Relaxed surfaces of FeCoB (Fmmm)

Miller indices refer to the conventional cell with roughly a = 7.0 Å, b = 7.0 Å, c = 4.2 Å. A slab's termination, or an adsorbate's site, needn't be the most stable one. Unless it was free, the lattice is the bulk crystal's, which may come from another functional.

A (111) slab (8 B, 8 Co and 8 Fe atoms, net moment 23.2 μB), relaxed in PBEsol:
24
Lattice="4.0385 0 0 -1.0557 3.9815 0 0 0 25.7954" pbc="T T F"
Fe 2.033 2.698 7.121
B 3.053 0.82 7.42
Co 1.061 0.297 7.643
Co -0.031 2.161 8.606
B 2.006 1.578 8.942
Fe 1.997 3.702 9.201
Fe 0.989 0.259 10.256
B 0.965 2.377 10.503
Co 2.993 1.839 10.783
Co 1.928 3.718 11.833
B -0.093 3.177 12.103
Fe 0.94 1.32 12.37
Fe 2.915 1.844 13.426
B 2.892 3.968 13.692
Co 0.871 3.427 13.963
Co 0.861 1.325 15.012
B 2.889 0.787 15.293
Fe 2.865 2.905 15.539
Fe 0.802 3.443 16.594
B 1.848 1.586 16.853
Co -0.153 1.002 17.189
Co 2.793 2.867 18.153
B 0.801 2.343 18.375
Fe 1.821 0.466 18.674

A (311) slab (12 B, 12 Co and 12 Fe atoms, net moment 34 μB), relaxed in PBEsol:
36
Lattice="4.1191 0 0 -1.0138 6.3856 0 0 0 24.8222" pbc="T T F"
B 1.983 0.955 7.23
Co 3.079 4.312 7.414
Fe -0.051 0.547 7.516
Fe 0.974 2.798 7.557
B 3.011 2.309 7.718
Co 1.031 5.41 7.865
B 0.043 3.99 9.062
Co 2.031 1.011 9.228
Fe 2.073 3.592 9.49
Fe 3.084 5.786 9.477
Co -0.01 2.011 9.797
B 1.034 5.437 9.96
B 3.096 0.556 10.967
Co -0.003 4.012 11.123
Fe 1.03 0.239 11.447
Fe 2.068 2.37 11.441
Co 2.084 4.99 11.757
B 0.005 2.058 11.915
B 1.051 3.554 12.907
Co 3.092 0.622 13.065
Fe 3.107 3.242 13.382
Fe 0.027 5.373 13.375
Co 1.059 1.6 13.699
B 2.079 5.056 13.856
B 0.022 0.175 14.862
Co 1.067 3.601 15.025
Fe 3.103 2.02 15.332
Fe 1.078 6.212 15.346
Co 3.144 4.601 15.595
B 1.014 1.622 15.76
Co 0.026 0.202 16.957
B 2.165 3.303 17.104
Fe 0.083 2.814 17.265
Fe 1.107 5.066 17.306
Co 2.096 1.3 17.408
B 3.192 4.657 17.592

A (131) slab (12 B, 12 Co and 12 Fe atoms, net moment 34.3 μB), relaxed in PBEsol:
36
Lattice="4.0385 0 0 0.8714 6.4066 0 0 0 24.9995" pbc="T T F"
B 2.968 5.397 7.236
Fe 0.953 2.36 7.316
Co 3.035 0.807 7.613
Co 0.919 4.991 7.551
B 1.037 0.321 7.82
Fe 2.927 3.444 7.9
B 3.906 2.004 9.09
Fe 2.873 5.402 9.264
Co 1.905 1.61 9.537
Co 0.88 3.781 9.529
Fe 4.857 6.397 9.832
B 2.899 3.422 10.027
B 1.831 4.915 11.037
Fe 3.925 1.948 11.19
Co 1.926 0.319 11.502
Co 3.859 4.573 11.53
Fe 1.86 2.928 11.833
B 4.823 6.38 11.995
B 2.886 1.452 13.005
Fe 1.81 4.903 13.167
Co 0.872 1.105 13.498
Co 3.849 3.258 13.47
Fe 3.783 5.883 13.81
B 1.839 2.916 13.963
B 0.771 4.409 14.972
Fe 2.851 1.434 15.168
Co 2.79 4.05 15.47
Co 1.765 6.222 15.462
Fe 0.797 2.429 15.736
B 3.802 5.827 15.91
Fe 0.743 4.388 17.1
B 1.762 1.104 17.179
Co 3.802 0.618 17.386
Co 2.751 2.84 17.448
Fe 2.717 5.472 17.684
B 0.702 2.434 17.763

A (101) slab (12 B, 12 Co and 12 Fe atoms, net moment 35 μB), relaxed in PBEsol:
36
Lattice="4.0385 0 0 0 7.1283 0 0 0 24.189" pbc="T T F"
Fe 3.029 0 7.151
Co 4.025 2.336 7.734
Co 4.025 4.792 7.734
B 1.99 1.721 7.754
B 1.99 5.407 7.754
Fe 0.965 0 8.265
Fe 2.021 3.564 8.622
B 0.984 1.786 9.413
B 0.984 5.342 9.413
Co 2.993 1.165 9.492
Co 2.993 5.963 9.492
Fe 3.972 3.564 9.973
Fe 0.946 0 10.633
B 3.942 1.792 11.222
Co 1.905 2.4 11.199
Co 1.905 4.728 11.199
B 3.942 5.337 11.222
Fe 2.921 0 11.815
Fe 3.916 3.564 12.374
Co 0.894 1.164 12.99
B 2.895 1.773 12.967
B 2.895 5.356 12.967
Co 0.894 5.964 12.99
Fe 1.852 3.564 13.556
Fe 2.865 0 14.216
Co 3.844 2.399 14.697
Co 3.844 4.729 14.697
B 1.815 1.778 14.776
B 1.815 5.35 14.776
Fe 0.778 0 15.567
Fe 1.833 3.564 15.924
B 0.808 1.843 16.435
B 0.808 5.286 16.435
Co 2.812 1.228 16.455
Co 2.812 5.9 16.455
Fe 3.808 3.564 17.038

A (011) slab (12 B, 12 Co and 12 Fe atoms, net moment 35 μB), relaxed in PBEsol:
36
Lattice="4.1191 0 0 0 6.9415 0 0 0 24.2495" pbc="T T F"
Co 2.129 0 7.248
B 3.152 1.65 7.749
Fe 1.083 2.269 7.674
Fe 1.083 4.673 7.674
B 3.152 5.292 7.749
Co 0.105 0 8.266
Co 3.086 3.471 8.622
B 4.103 1.747 9.437
B 4.103 5.195 9.437
Fe 2.055 1.162 9.481
Fe 2.055 5.779 9.481
Co 1.036 3.471 9.995
Co 4.111 0 10.655
B 1.045 1.743 11.232
Fe 3.118 2.327 11.228
Fe 3.118 4.615 11.228
B 1.045 5.199 11.232
Co 2.082 0 11.839
Co 1.045 3.471 12.41
Fe 0.009 1.144 13.022
B 2.082 1.728 13.018
B 2.082 5.213 13.018
Fe 0.009 5.797 13.022
Co 3.135 3.471 13.594
Co 2.09 0 14.255
B 3.142 1.724 14.812
Fe 1.072 2.308 14.769
Fe 1.072 4.633 14.769
B 3.142 5.218 14.812
Co 0.04 0 15.628
Co 3.021 3.471 15.983
B 4.093 1.821 16.5
B 4.093 5.12 16.5
Fe 2.044 1.202 16.575
Fe 2.044 5.739 16.575
Co 0.998 3.471 17.002

A (301) slab (22 B, 22 Co and 22 Fe atoms, net moment 61.5 μB), relaxed in PBEsol:
66
Lattice="7.1283 0 0 0 7.1006 0 0 0 24.2445" pbc="T T F"
Fe 0 0.412 7.103
Fe 0 2.84 7.143
B 1.701 1.64 7.23
B 5.428 1.64 7.23
Co 1.18 5.111 7.283
Co 5.948 5.111 7.283
B 1.889 3.308 7.829
B 5.239 3.308 7.829
Fe 3.564 2.144 7.993
Fe 3.564 4.666 8.007
Co 2.376 7.018 8.071
Co 4.752 7.018 8.071
Fe 0 4.025 9.125
B 1.803 5.292 9.147
B 5.326 5.292 9.147
Fe 0 6.429 9.077
Co 1.157 1.688 9.17
Co 5.971 1.688 9.17
Fe 3.564 1.156 10.076
Co 2.397 3.508 10.053
Co 4.731 3.508 10.053
Fe 3.564 5.856 10.097
B 1.792 7.033 10.088
B 5.336 7.033 10.088
Fe 0 0.559 11.13
B 1.799 1.765 11.132
B 5.329 1.765 11.132
Fe 0 2.927 11.132
Co 1.174 5.289 11.115
Co 5.954 5.289 11.115
Co 2.393 0 12.122
Co 4.735 0 12.122
Fe 3.564 2.37 12.136
B 1.791 3.55 12.122
B 5.337 3.55 12.122
Fe 3.564 4.73 12.109
Co 1.174 1.811 13.129
Co 5.954 1.811 13.129
Fe 0 4.174 13.113
B 1.799 5.336 13.112
B 5.329 5.336 13.112
Fe 0 6.541 13.114
Fe 3.564 1.245 14.148
B 1.792 0.067 14.157
B 5.336 0.067 14.157
Co 2.397 3.592 14.192
Co 4.731 3.592 14.192
Fe 3.564 5.944 14.169
B 1.803 1.809 15.098
B 5.326 1.809 15.098
Fe 0 3.075 15.12
Co 1.157 5.412 15.075
Co 5.971 5.412 15.075
Fe 0 0.672 15.168
Co 2.376 0.082 16.174
Co 4.752 0.082 16.174
Fe 3.564 2.435 16.237
Fe 3.564 4.956 16.252
B 1.889 3.792 16.415
B 5.239 3.792 16.415
Co 1.18 1.989 16.961
Co 5.948 1.989 16.961
B 1.701 5.46 17.014
B 5.428 5.46 17.014
Fe 0 4.26 17.101
Fe 0 6.689 17.141

A (001) slab (20 B, 20 Co and 20 Fe atoms, net moment 57.4 μB), relaxed in PBEsol:
60
Lattice="6.9415 0 0 0 7.1283 0 0 0 24.4642" pbc="T T F"
B 1.735 1.782 7.369
B 1.735 5.346 7.369
Fe 1.205 0 8.064
Fe 5.773 0 8.099
Co 3.451 1.199 8.142
Co 0.02 2.365 8.142
Fe 2.266 3.564 8.064
Fe 4.64 3.564 8.099
Co 0.02 4.763 8.142
Co 3.451 5.929 8.142
B 5.206 1.782 9.101
B 5.206 5.346 9.101
B 1.735 1.782 9.2
B 1.735 5.346 9.2
Fe 4.621 0 10.147
Fe 5.791 3.564 10.147
Fe 2.322 0 10.17
Co 6.935 1.163 10.177
Co 3.477 2.401 10.177
Fe 1.149 3.564 10.17
Co 3.477 4.728 10.177
Co 6.935 5.965 10.177
B 1.735 1.782 11.197
B 5.206 1.782 11.19
B 1.735 5.346 11.197
B 5.206 5.346 11.19
Fe 1.146 0 12.232
Fe 5.787 0 12.232
Co 3.474 1.173 12.232
Co 6.938 2.391 12.232
Fe 2.325 3.564 12.232
Fe 4.626 3.564 12.232
Co 6.938 4.737 12.232
Co 3.474 5.955 12.232
B 1.735 1.782 13.268
B 5.206 1.782 13.274
B 1.735 5.346 13.268
B 5.206 5.346 13.274
Fe 2.322 0 14.294
Fe 4.621 0 14.317
Co 6.935 1.163 14.287
Co 3.477 2.401 14.287
Fe 1.149 3.564 14.294
Fe 5.791 3.564 14.317
Co 3.477 4.728 14.287
Co 6.935 5.965 14.287
B 1.735 1.782 15.264
B 1.735 5.346 15.264
B 5.206 1.782 15.363
B 5.206 5.346 15.363
Co 3.451 1.199 16.322
Co 0.02 2.365 16.322
Co 0.02 4.763 16.322
Co 3.451 5.929 16.322
Fe 1.205 0 16.401
Fe 5.773 0 16.365
Fe 2.266 3.564 16.401
Fe 4.64 3.564 16.365
B 1.735 1.782 17.095
B 1.735 5.346 17.095

A (031) slab (20 B, 20 Co and 20 Fe atoms, net moment 56.2 μB), relaxed in PBEsol:
60
Lattice="6.9415 0 0 0 7.1467 0 0 0 23.4336" pbc="T T F"
Co 0 2.332 7.163
B 1.636 3.543 7.215
B 5.306 3.543 7.215
Co 0 4.765 7.174
Fe 1.151 7.086 7.209
Fe 5.791 7.086 7.209
B 1.833 5.225 7.893
B 5.108 5.225 7.893
Co 3.471 4.057 8.019
Fe 2.314 1.804 8.11
Fe 4.628 1.804 8.11
Co 3.471 6.55 8.109
Co 0 1.214 9.147
B 1.749 0.071 9.188
B 5.193 0.071 9.188
Fe 1.141 3.587 9.202
Fe 5.801 3.587 9.202
Co 0 5.974 9.172
Co 3.471 3.024 10.142
Fe 2.32 5.384 10.119
Fe 4.622 5.384 10.119
Co 3.471 0.611 10.185
B 1.742 1.798 10.174
B 5.199 1.798 10.174
Fe 1.147 0.014 11.206
Fe 5.794 0.014 11.206
Co 0 2.406 11.229
B 1.738 3.611 11.228
B 5.203 3.611 11.228
Co 0 4.8 11.204
Fe 2.323 1.825 12.228
Fe 4.618 1.825 12.228
Co 3.471 4.186 12.229
B 1.733 5.375 12.206
B 5.209 5.375 12.206
Co 3.471 6.579 12.204
Co 0 1.227 13.249
B 1.728 0.041 13.26
B 5.213 0.041 13.26
Fe 1.151 3.602 13.315
Fe 5.791 3.602 13.315
Co 0 5.962 13.292
B 1.722 1.768 14.245
B 5.22 1.768 14.245
Fe 2.33 5.398 14.231
Fe 4.611 5.398 14.231
Co 3.471 0.625 14.287
Co 3.471 3.012 14.262
Fe 1.157 0.035 15.324
Fe 5.785 0.035 15.324
Co 0 2.436 15.325
Co 0 4.929 15.415
B 1.637 3.761 15.541
B 5.304 3.761 15.541
Fe 2.32 1.9 16.224
Fe 4.622 1.9 16.224
B 1.835 5.443 16.219
B 5.107 5.443 16.219
Co 3.471 4.22 16.259
Co 3.471 6.654 16.271

A (100) slab (6 B, 6 Co and 6 Fe atoms, net moment 17.6 μB), relaxed in PBEsol with the first 6 atoms held:
18
Lattice="4.1191 0 0 2.0489 3.5733 0 0 0 23.402" pbc="T T F"
Fe 3.084 1.787 10.541
B 2.06 0 11.126
B 1.024 1.787 11.126
Fe 0 0 11.711
Co 2.069 1.199 12.861
Co 4.099 2.375 12.861
Fe 0 0 7.134
B 2.06 0 7.699
B 1.024 1.787 7.699
Fe 3.084 1.787 8.205
Co 1.018 0.59 9.408
Co 5.15 2.984 9.408
Fe 0 0 14.003
B 2.06 0 14.564
B 1.024 1.787 14.564
Fe 3.084 1.787 15.361
Co 1.03 0.597 16.201
Co 5.138 2.977 16.201

A (210) slab (14 B, 14 Co and 14 Fe atoms, net moment 40.4 μB), relaxed in PBEsol:
42
Lattice="4.1297 0 0 2.0648 7.9283 0 0 0 24.0347" pbc="T T F"
Fe 4.13 6.908 7.112
Co 4.13 4.285 7.246
B 1.179 0.865 7.432
B 2.951 0.865 7.432
Fe 2.065 2.763 7.574
Co 2.065 5.318 7.65
Fe 4.13 2.144 8.545
Co 2.065 7.509 8.476
B 3.082 4.038 8.934
B 5.177 4.038 8.934
Fe 4.13 5.941 9.133
Co 2.065 0.625 9.255
Co 2.065 2.751 10.214
Fe 2.065 5.411 10.213
B 3.048 7.264 10.441
B 5.211 7.264 10.441
Fe 4.13 1.194 10.694
Co 4.13 3.849 10.718
Co 4.13 5.952 11.747
Fe 2.065 0.67 11.776
B 1.007 2.528 12.017
B 3.123 2.528 12.017
Fe 2.065 4.385 12.259
Co 2.065 7.032 12.288
Co 4.13 1.206 13.317
Fe 4.13 3.861 13.341
B 3.146 5.72 13.593
B 5.113 5.72 13.594
Co 2.065 2.304 13.821
Fe 4.13 7.572 13.822
Co 2.065 4.43 14.779
Fe 2.065 7.043 14.902
B 1.048 1.018 15.1
B 3.082 1.018 15.1
Fe 4.13 2.911 15.489
Co 4.13 5.474 15.559
Co 4.13 7.666 16.384
Fe 2.065 2.293 16.46
B 1.179 4.19 16.602
B 2.951 4.19 16.602
Co 4.13 0.771 16.789
Fe 2.065 6.076 16.923
